Relaxed point defects in WZn3N4 (Pmn21)

Each is one defect in a periodic cell, named by the atoms that it adds and removes. Nearby atoms may have rearranged, and its site needn't be the most stable one. Unless it was free, the lattice is the bulk crystal's, which may come from another functional.

One Zn vacancy (N32W8Zn23, net moment 1.9 μB), relaxed in r2SCAN:
63
Lattice="6.5141 5.6345 -5.3084 6.5141 -5.6345 -5.3084 -6.5141 -5.6345 -5.3084" pbc="T T T"
N 4.613 -3.684 -13.962
N 8.415 -3.684 -13.962
N 3.258 -4.663 -11.405
N 1.56 -1.852 -11.255
N 1.535 -7.47 -11.244
N 4.975 -1.834 -11.241
N 8.053 -1.834 -11.241
N 6.514 -4.835 -11.019
Zn 1.594 -9.416 -10.602
Zn 3.25 -6.573 -10.62
Zn 1.63 -3.751 -10.596
Zn 4.893 -3.757 -10.642
Zn 8.136 -3.757 -10.642
W 6.514 -0.955 -10.625
Zn 3.253 -0.95 -10.619
Zn 9.776 -0.95 -10.619
N 0 -6.586 -8.763
N 0 -1.133 -8.834
N 6.514 -0.966 -8.764
N 3.26 -6.446 -8.585
N -1.723 -3.795 -8.571
N 1.723 -3.795 -8.571
N 4.8 -3.795 -8.584
N 8.228 -3.795 -8.584
N 3.254 -0.82 -8.595
N 9.774 -0.82 -8.595
N 4.835 1.818 -8.583
N 8.194 1.818 -8.583
Zn -1.621 -7.505 -7.957
Zn 1.621 -7.505 -7.957
Zn 0 -4.675 -7.969
W 3.262 -4.677 -7.966
Zn 6.514 -4.691 -7.953
Zn 4.871 -1.882 -7.965
Zn 8.157 -1.882 -7.965
Zn 6.514 0.927 -7.951
W 3.28 0.951 -7.964
W 9.748 0.951 -7.964
Zn -1.623 -1.844 -7.948
Zn 1.623 -1.844 -7.948
N -3.262 -4.677 -6.108
N 3.262 -4.677 -6.108
N 3.256 0.971 -6.096
N 0 -4.824 -5.933
N 6.514 -4.815 -5.917
N -1.557 -1.84 -5.914
N 1.557 -1.84 -5.914
N 4.979 -1.835 -5.936
N 6.514 0.82 -5.922
N 4.954 3.782 -5.946
Zn -1.627 -3.766 -5.32
Zn 1.627 -3.766 -5.32
Zn 4.92 -3.782 -5.293
W 0 -0.979 -5.284
W 6.514 -0.952 -5.316
Zn 3.264 -0.938 -5.311
Zn 4.884 1.884 -5.288
W 6.514 4.641 -5.323
N 0 -0.998 -3.409
N 3.254 -0.811 -3.277
W 3.252 0.957 -2.658
Zn -1.649 -1.892 -2.646
Zn 1.649 -1.892 -2.646
